Relaxed structures: P42/mnm RuO2(110) on P-6m2 GaSe(0001)

4 cells of RuO2(110) on 7 of GaSe(0001), with [001] along [1-100]; the film is strained by +4.7% and +4.1% in the plane and −1.9% along its normal. The learned potential PET-MAD placed the film on the substrate, for up to three pairs of terminations. DFT then relaxed up to 6 Å on each side of the interface, with the rest of the substrate held and the rest of the film rigid, and the same atoms of each slab alone.

The interface (56 Ga, 64 O, 32 Ru and 56 Se atoms), relaxed in r2SCAN+rVV10:
208
Lattice="0 6.5122 0 -13.1593 -3.2561 0 0 0 56" pbc="T T F"
Se -11.281 -2.167 6.608
Se -9.401 1.089 6.608
Se -5.641 1.089 6.608
Se -1.881 1.089 6.608
Se -7.521 4.345 6.608
Se -3.761 4.345 6.608
Se -0.001 4.345 6.608
Ga -11.282 0.003 7.77
Ga -7.522 0.003 7.77
Ga -3.762 0.003 7.77
Ga -0.002 0.003 7.77
Ga -9.402 3.259 7.77
Ga -5.642 3.259 7.77
Ga -1.882 3.259 7.77
Ga -11.278 0 10.21
Ga -7.519 0 10.21
Ga -3.759 0 10.21
Ga 0.001 0 10.21
Ga -9.399 3.256 10.21
Ga -5.639 3.256 10.21
Ga -1.879 3.256 10.21
Se -11.279 -2.171 11.371
Se -9.399 1.085 11.371
Se -5.64 1.085 11.371
Se -1.88 1.085 11.371
Se -7.52 4.341 11.371
Se -3.76 4.341 11.371
Se 0 4.341 11.371
Se -11.279 0 14.638
Se -7.52 0 14.638
Se -3.76 0 14.638
Se 0 0 14.638
Se -9.399 3.256 14.638
Se -5.64 3.256 14.638
Se -1.88 3.256 14.638
Ga -9.399 -1.085 15.795
Ga -5.64 -1.085 15.795
Ga -11.279 2.171 15.795
Ga -7.52 2.171 15.795
Ga -3.76 2.171 15.795
Ga 0 2.171 15.795
Ga -1.88 5.427 15.795
Ga -9.399 -1.085 18.227
Ga -5.64 -1.085 18.227
Ga -11.279 2.171 18.227
Ga -7.52 2.171 18.227
Ga -3.76 2.171 18.227
Ga 0 2.171 18.227
Ga -1.88 5.427 18.227
Se -11.279 0 19.384
Se -7.52 0 19.384
Se -3.76 0 19.384
Se 0 0 19.384
Se -9.399 3.256 19.384
Se -5.64 3.256 19.384
Se -1.88 3.256 19.384
Se -11.279 -2.171 22.651
Se -9.399 1.085 22.651
Se -5.64 1.085 22.651
Se -1.88 1.085 22.651
Se -7.52 4.341 22.651
Se -3.76 4.341 22.651
Se 0 4.341 22.651
Ga -11.279 0 23.809
Ga -7.52 0 23.809
Ga -3.76 0 23.809
Ga 0 0 23.809
Ga -9.399 3.256 23.809
Ga -5.64 3.256 23.809
Ga -1.88 3.256 23.809
Ga -11.279 0 26.241
Ga -7.52 0 26.241
Ga -3.76 0 26.241
Ga 0 0 26.241
Ga -9.399 3.256 26.241
Ga -5.64 3.256 26.241
Ga -1.88 3.256 26.241
Se -11.279 -2.171 27.399
Se -9.399 1.085 27.399
Se -5.64 1.085 27.399
Se -1.88 1.085 27.399
Se -7.52 4.341 27.399
Se -3.76 4.341 27.399
Se 0 4.341 27.399
Se -11.279 0 30.666
Se -7.52 0 30.666
Se -3.76 0 30.666
Se 0 0 30.666
Se -9.399 3.256 30.666
Se -5.64 3.256 30.666
Se -1.88 3.256 30.666
Ga -13.152 -1.09 31.816
Ga -9.402 -1.078 31.826
Ga -5.639 -1.092 31.817
Ga -11.285 2.166 31.815
Ga -7.514 2.172 31.824
Ga -3.767 2.171 31.822
Ga -1.878 5.436 31.826
Ga -13.143 -1.093 34.244
Ga -5.636 -1.083 34.247
Ga -11.294 2.165 34.243
Ga -9.396 -1.078 34.261
Ga -7.516 2.167 34.258
Ga -3.766 2.164 34.255
Ga -1.881 5.436 34.26
Se -1.867 3.254 35.345
Se -13.152 -3.255 35.431
Se -11.284 0.002 35.434
Se -7.503 -0.001 35.402
Se -3.771 0 35.411
Se -9.415 3.254 35.355
Se -5.638 3.259 35.442
O -8.823 -1.653 37.88
O -8.827 1.595 37.876
O -2.247 1.593 37.876
O -2.25 4.861 37.88
O -10.878 -0.029 38.948
Ru -8.831 -0.029 38.905
O -6.775 -0.03 38.935
O -4.299 -0.028 38.936
Ru -2.244 -0.029 38.903
O -0.196 -0.031 38.946
O -10.877 3.228 38.935
Ru -8.822 3.226 38.915
O -6.777 3.225 38.949
O -4.297 3.228 38.947
Ru -2.25 3.226 38.916
O -0.197 3.226 38.937
Ru -12.117 -1.658 39.054
Ru -12.117 1.598 39.054
Ru -5.537 1.599 39.054
Ru -5.537 4.853 39.053
O -8.826 -1.656 40.171
O -8.826 1.598 40.17
O -2.247 1.598 40.17
O -2.247 4.856 40.171
O -12.117 -1.657 40.902
O -12.116 1.6 40.902
O -5.537 1.597 40.903
O -5.537 4.857 40.902
Ru -8.826 -1.656 42.064
Ru -12.115 -0.029 42.072
O -10.089 -0.028 42.064
O -7.563 -0.029 42.066
Ru -5.536 -0.029 42.072
O -3.51 -0.028 42.064
O -0.984 -0.029 42.065
Ru -8.826 1.6 42.064
Ru -2.247 1.6 42.064
Ru -12.117 3.228 42.072
O -10.09 3.228 42.064
O -7.564 3.227 42.065
Ru -5.537 3.228 42.072
O -3.51 3.228 42.064
O -0.984 3.227 42.065
Ru -2.247 4.856 42.064
O -12.116 -1.657 43.254
O -12.116 1.599 43.254
O -5.537 1.599 43.254
O -5.537 4.855 43.254
O -8.83 -1.655 43.986
O -8.83 1.601 43.986
O -2.25 1.601 43.986
O -2.25 4.857 43.986
Ru -12.122 -1.658 45.183
O -10.863 -0.029 45.175
Ru -8.832 -0.029 45.165
O -6.803 -0.029 45.168
O -4.283 -0.029 45.175
Ru -2.252 -0.029 45.165
O -0.223 -0.029 45.168
Ru -12.122 1.598 45.183
Ru -5.542 1.598 45.183
O -10.863 3.227 45.175
Ru -8.832 3.228 45.165
O -6.803 3.227 45.168
O -4.283 3.227 45.175
Ru -2.252 3.228 45.165
O -0.223 3.227 45.168
Ru -5.542 4.854 45.183
O -8.831 -1.658 46.34
O -8.831 1.598 46.34
O -2.252 1.598 46.34
O -2.252 4.854 46.34
O -12.123 -1.659 47.099
O -12.123 1.597 47.099
O -5.543 1.597 47.099
O -5.543 4.853 47.099
Ru -8.836 -1.664 48.195
Ru -8.836 1.592 48.195
Ru -2.257 1.593 48.195
Ru -2.257 4.849 48.195
O -10.066 -0.035 48.339
O -7.608 -0.033 48.341
O -3.486 -0.035 48.339
O -1.028 -0.033 48.341
O -10.066 3.221 48.339
O -7.608 3.223 48.341
O -3.486 3.221 48.339
O -1.028 3.223 48.341
Ru -12.125 -0.031 48.365
Ru -5.546 -0.031 48.365
Ru -12.125 3.225 48.365
Ru -5.546 3.225 48.365
O -12.124 -1.66 49.391
O -12.124 1.596 49.391
O -5.544 1.596 49.391
O -5.544 4.852 49.391

The strained slab of P42/mnm RuO2(110) alone (64 O and 32 Ru atoms), relaxed in r2SCAN+rVV10:
96
Lattice="0 6.5122 0 -13.1593 -3.2561 0 0 0 25.6" pbc="T T F"
O -8.826 -1.652 7.05
O -8.827 1.604 7.049
O -2.247 1.604 7.05
O -2.247 4.86 7.05
O -10.882 -0.024 8.112
Ru -8.826 -0.024 8.067
O -6.771 -0.026 8.112
O -4.303 -0.023 8.112
Ru -2.247 -0.024 8.067
O -0.191 -0.026 8.112
O -10.882 3.233 8.112
Ru -8.826 3.233 8.067
O -6.771 3.23 8.112
O -4.303 3.233 8.112
Ru -2.247 3.233 8.067
O -0.191 3.23 8.112
Ru -12.116 -1.653 8.244
Ru -12.116 1.604 8.244
Ru -5.537 1.604 8.244
Ru -5.537 4.86 8.244
O -8.826 -1.651 9.341
O -8.826 1.605 9.341
O -2.246 1.605 9.341
O -2.246 4.861 9.341
O -12.115 -1.651 10.088
O -12.115 1.605 10.088
O -5.535 1.605 10.088
O -5.535 4.861 10.088
Ru -8.824 -1.65 11.24
O -10.087 -0.021 11.241
O -7.561 -0.022 11.242
O -3.507 -0.021 11.241
O -0.982 -0.022 11.242
Ru -8.824 1.606 11.24
Ru -2.245 1.607 11.24
O -10.087 3.235 11.241
O -7.561 3.234 11.242
O -3.507 3.235 11.241
O -0.982 3.234 11.242
Ru -2.245 4.862 11.24
Ru -12.114 -0.023 11.255
Ru -5.534 -0.023 11.255
Ru -12.114 3.233 11.255
Ru -5.534 3.233 11.255
O -12.113 -1.651 12.434
O -12.113 1.605 12.434
O -5.533 1.605 12.434
O -5.533 4.862 12.434
O -8.826 -1.649 13.166
O -8.826 1.607 13.166
O -2.247 1.607 13.166
O -2.247 4.863 13.166
Ru -8.828 -0.022 14.344
O -6.799 -0.023 14.347
Ru -2.249 -0.022 14.344
O -0.219 -0.023 14.347
Ru -8.828 3.234 14.344
O -6.799 3.233 14.347
Ru -2.249 3.234 14.344
O -0.219 3.233 14.347
Ru -12.118 -1.652 14.363
O -10.859 -0.023 14.354
O -4.279 -0.023 14.354
Ru -12.118 1.604 14.363
Ru -5.539 1.604 14.363
O -10.859 3.233 14.354
O -4.279 3.233 14.354
Ru -5.539 4.861 14.363
O -8.828 -1.651 15.519
O -8.828 1.605 15.519
O -2.248 1.605 15.519
O -2.248 4.861 15.519
O -12.119 -1.653 16.278
O -12.119 1.603 16.278
O -5.54 1.603 16.278
O -5.54 4.859 16.278
Ru -8.833 -1.657 17.374
Ru -8.833 1.599 17.374
Ru -2.253 1.599 17.374
Ru -2.253 4.855 17.374
Ru -12.122 -0.025 17.544
O -10.062 -0.029 17.519
O -7.604 -0.027 17.521
Ru -5.542 -0.025 17.544
O -3.482 -0.029 17.519
O -1.024 -0.027 17.521
Ru -12.122 3.231 17.544
O -10.062 3.227 17.519
O -7.604 3.229 17.521
Ru -5.542 3.231 17.544
O -3.482 3.227 17.519
O -1.024 3.229 17.521
O -12.12 -1.654 18.57
O -12.12 1.603 18.57
O -5.54 1.603 18.57
O -5.54 4.859 18.57

The interface (56 Ga, 64 O, 32 Ru and 56 Se atoms), relaxed in r2SCAN+rVV10:
208
Lattice="0 6.5122 0 -13.1593 -3.2561 0 0 0 56" pbc="T T F"
Se -11.28 0.003 6.608
Se -7.521 0.003 6.608
Se -3.761 0.003 6.608
Se -0.001 0.003 6.608
Se -9.4 3.259 6.608
Se -5.641 3.259 6.608
Se -1.881 3.259 6.608
Ga -9.402 -1.083 7.77
Ga -5.642 -1.083 7.77
Ga -11.281 2.173 7.77
Ga -7.522 2.173 7.77
Ga -3.762 2.173 7.77
Ga -0.002 2.173 7.77
Ga -1.882 5.429 7.77
Ga -9.398 -1.086 10.21
Ga -5.639 -1.085 10.21
Ga -11.278 2.171 10.21
Ga -7.519 2.171 10.21
Ga -3.759 2.171 10.21
Ga 0.001 2.171 10.21
Ga -1.879 5.427 10.21
Se -11.279 0 11.371
Se -7.52 0 11.371
Se -3.76 0 11.371
Se 0 0 11.371
Se -9.399 3.256 11.371
Se -5.64 3.256 11.371
Se -1.88 3.256 11.371
Se -11.279 -2.171 14.638
Se -9.399 1.085 14.638
Se -5.64 1.085 14.638
Se -1.88 1.085 14.638
Se -7.52 4.341 14.638
Se -3.76 4.341 14.638
Se 0 4.341 14.638
Ga -11.279 0 15.796
Ga -7.52 0 15.796
Ga -3.76 0 15.796
Ga 0 0 15.796
Ga -9.399 3.256 15.796
Ga -5.64 3.256 15.796
Ga -1.88 3.256 15.796
Ga -11.279 0 18.228
Ga -7.52 0 18.228
Ga -3.76 0 18.228
Ga 0 0 18.228
Ga -9.399 3.256 18.228
Ga -5.64 3.256 18.228
Ga -1.88 3.256 18.228
Se -11.279 -2.171 19.387
Se -9.399 1.085 19.387
Se -5.64 1.085 19.387
Se -1.88 1.085 19.387
Se -7.52 4.341 19.387
Se -3.76 4.341 19.387
Se 0 4.341 19.387
Se -11.279 0 22.653
Se -7.52 0 22.653
Se -3.76 0 22.653
Se 0 0 22.653
Se -9.399 3.256 22.653
Se -5.64 3.256 22.653
Se -1.88 3.256 22.653
Ga -9.399 -1.085 23.811
Ga -5.64 -1.085 23.811
Ga -11.279 2.171 23.811
Ga -7.52 2.171 23.811
Ga -3.76 2.171 23.811
Ga 0 2.171 23.811
Ga -1.88 5.427 23.811
Ga -9.399 -1.085 26.242
Ga -5.64 -1.085 26.242
Ga -11.279 2.171 26.242
Ga -7.52 2.171 26.242
Ga -3.76 2.171 26.242
Ga 0 2.171 26.242
Ga -1.88 5.427 26.242
Se -11.279 0 27.399
Se -7.52 0 27.399
Se -3.76 0 27.399
Se 0 0 27.399
Se -9.399 3.256 27.399
Se -5.64 3.256 27.399
Se -1.88 3.256 27.399
Se -11.279 -2.171 30.666
Se -9.399 1.085 30.666
Se -5.64 1.085 30.666
Se -1.88 1.085 30.666
Se -7.52 4.341 30.666
Se -3.76 4.341 30.666
Se 0 4.341 30.666
Ga -11.286 0.001 31.825
Ga -7.513 -0.005 31.816
Ga -3.762 0.008 31.827
Ga -9.398 3.264 31.827
Ga -5.646 3.251 31.816
Ga -1.873 3.257 31.824
Ga 0 6.506 31.818
Ga -7.503 -0.008 34.244
Ga -0.001 0.001 34.248
Ga -5.656 3.248 34.244
Ga -11.284 -0.006 34.258
Ga -3.758 0.008 34.262
Ga -1.875 3.249 34.257
Ga -9.402 3.263 34.262
Se -3.774 4.338 35.35
Se -11.294 -2.173 35.407
Se -9.385 1.081 35.352
Se -5.646 1.086 35.433
Se -1.866 1.084 35.408
Se -7.513 4.343 35.433
Se 0 4.343 35.443
O -9.886 -0.592 37.876
O -3.303 -0.582 37.88
O -9.891 2.674 37.88
O -3.308 2.664 37.875
O -11.939 -2.215 38.935
Ru -9.883 -2.215 38.904
O -11.937 1.041 38.948
Ru -9.891 1.04 38.915
O -7.836 1.04 38.935
O -5.358 1.041 38.947
Ru -3.311 1.041 38.904
O -1.255 1.039 38.935
O -7.835 4.295 38.947
O -5.357 4.298 38.936
Ru -3.303 4.296 38.916
O -1.257 4.295 38.948
Ru -6.597 -0.588 39.054
Ru -6.597 2.668 39.054
Ru -0.017 2.668 39.055
Ru -0.017 5.923 39.053
O -9.886 -0.588 40.17
O -3.307 -0.586 40.171
O -9.886 2.67 40.171
O -3.307 2.667 40.17
O -6.597 -0.587 40.902
O -6.596 2.669 40.902
O -0.017 2.667 40.903
O -0.017 5.927 40.902
O -11.15 -2.214 42.064
Ru -9.886 -0.587 42.064
Ru -3.307 -0.587 42.064
O -11.15 1.042 42.064
O -8.623 1.041 42.065
Ru -6.596 1.041 42.072
O -4.57 1.042 42.063
O -2.044 1.04 42.066
Ru -0.017 1.041 42.072
Ru -9.886 2.669 42.064
Ru -3.307 2.669 42.064
O -8.624 4.296 42.065
Ru -6.597 4.297 42.072
O -4.57 4.298 42.064
O -2.044 4.297 42.065
Ru -0.017 4.297 42.072
O -6.597 -0.587 43.254
O -6.597 2.669 43.254
O -0.017 2.669 43.254
O -0.017 5.925 43.254
O -9.89 -0.586 43.986
O -3.31 -0.586 43.986
O -9.89 2.67 43.986
O -3.31 2.67 43.986
O -11.923 -2.216 45.175
Ru -9.892 -2.215 45.165
Ru -6.602 -0.588 45.183
O -11.923 1.04 45.175
Ru -9.892 1.041 45.165
O -7.862 1.04 45.168
O -5.343 1.041 45.175
Ru -3.312 1.041 45.165
O -1.283 1.04 45.168
Ru -6.602 2.668 45.183
Ru -0.023 2.668 45.183
O -7.862 4.296 45.168
O -5.343 4.297 45.175
Ru -3.312 4.297 45.165
O -1.283 4.296 45.168
Ru -0.023 5.924 45.183
O -9.891 -0.588 46.34
O -3.312 -0.588 46.34
O -9.891 2.668 46.34
O -3.312 2.668 46.34
O -6.604 -0.59 47.099
O -6.604 2.666 47.099
O -0.024 2.666 47.099
O -0.024 5.923 47.099
Ru -9.896 -0.594 48.194
Ru -3.317 -0.594 48.194
Ru -9.896 2.662 48.194
Ru -3.317 2.662 48.194
O -11.126 -2.222 48.339
O -11.126 1.034 48.339
O -8.668 1.036 48.341
O -4.546 1.034 48.339
O -2.088 1.036 48.341
O -8.668 4.293 48.341
O -4.546 4.29 48.339
O -2.088 4.293 48.341
Ru -6.606 1.038 48.365
Ru -0.026 1.038 48.365
Ru -6.606 4.294 48.365
Ru -0.026 4.294 48.365
O -6.604 -0.59 49.391
O -6.604 2.666 49.391
O -0.024 2.666 49.391
O -0.024 5.922 49.391
